Relaxed structures from a DFT study of WF6 adsorbed on bare AlN(10-10)

They can include metastable forms and reference structures, such as a clean host or a free molecule. Learned potentials proposed many of the starting structures, and made any amorphous part.

A slab (Al48F6N48W), relaxed in r2SCAN+rVV10 with the first 48 atoms held:
103
Lattice="10.556 0 0 -4.6852 8.7729 0 0 0 30" pbc="T T F"
N 8.3 0.931 5.001
N 0.482 2.393 5
N 3.22 3.856 5
N 5.958 5.318 5
N -1.861 6.78 5
N 0.877 8.242 5
Al 1.306 0.851 5.201
Al 4.044 2.313 5.201
Al 6.782 3.775 5.202
Al -1.037 5.237 5.201
Al 1.701 6.699 5.201
Al 4.439 8.161 5.201
Al 6.656 0.716 5.763
N 3.024 0.928 5.84
Al -1.162 2.178 5.763
N 5.762 2.39 5.841
Al 1.576 3.64 5.763
N -2.057 3.853 5.841
Al 4.313 5.102 5.763
N 0.681 5.315 5.84
Al -3.505 6.564 5.763
N 3.419 6.777 5.84
Al -0.767 8.026 5.763
N -4.399 8.239 5.84
N 6.92 0.221 7.64
N -0.898 1.683 7.64
N 1.84 3.146 7.64
N 4.577 4.608 7.64
N -3.241 6.07 7.64
N -0.503 7.532 7.64
Al -0.009 0.019 7.68
Al 2.728 1.482 7.68
Al 5.466 2.944 7.681
Al -2.352 4.406 7.681
Al 0.386 5.868 7.68
Al 3.123 7.33 7.68
Al 5.277 0.003 8.512
N 1.644 0.218 8.535
Al 8.015 1.465 8.512
N 4.381 1.681 8.535
Al 0.197 2.927 8.512
N 7.119 3.143 8.536
Al 2.934 4.389 8.512
N -0.699 4.605 8.535
Al 5.673 5.851 8.512
N 2.038 6.067 8.535
Al -2.146 7.314 8.512
N 4.777 7.529 8.535
Al 1.351 0.737 10.318
N 8.288 0.938 10.344
Al 4.114 2.209 10.316
N 0.472 2.406 10.299
Al 6.82 3.661 10.335
N 3.216 3.874 10.321
Al -0.996 5.129 10.322
N 5.936 5.351 10.344
Al 1.784 6.617 10.325
N -1.89 6.797 10.314
N 0.857 8.275 10.331
Al 4.527 8.049 10.384
Al 1.527 3.713 11.135
N 0.669 5.364 11.122
Al 6.632 0.733 11.226
N 3.01 0.937 11.171
Al -1.157 2.192 11.202
N 8.482 3.839 11.157
Al 4.282 5.132 11.235
Al -3.506 6.606 11.245
N 3.418 6.813 11.242
Al -0.794 8.014 11.22
N 5.723 2.408 11.25
N -4.363 8.309 11.318
Al 2.674 1.621 12.821
N 1.742 3.226 12.916
Al 0.513 5.837 12.94
N -0.869 1.725 13.049
Al 8.144 4.266 12.959
N 7.315 5.982 13.002
N -0.506 7.463 12.985
N 6.894 0.186 13.085
Al 5.494 2.933 13.098
N 4.562 4.575 13.099
Al 3.175 7.296 13.13
Al 0.057 0.074 13.207
Al 7.98 1.532 13.714
N -0.802 4.779 13.732
Al 5.644 5.969 13.727
N 4.296 1.634 13.844
Al 2.829 4.451 13.84
N 2.06 6.056 13.848
Al 0.524 8.703 13.826
Al 0.075 3.144 13.923
N 7.122 3.064 13.855
N 4.848 7.55 13.883
Al -1.725 6.446 14.018
N 1.802 0.692 14.238
F 2.775 3.313 15.315
W 3.12 1.326 15.405
F 0.276 2.66 15.517
F -2.234 6.829 15.544
F -0.13 8.57 15.49
F 4.321 2.086 16.673
F 2.481 0.383 16.843
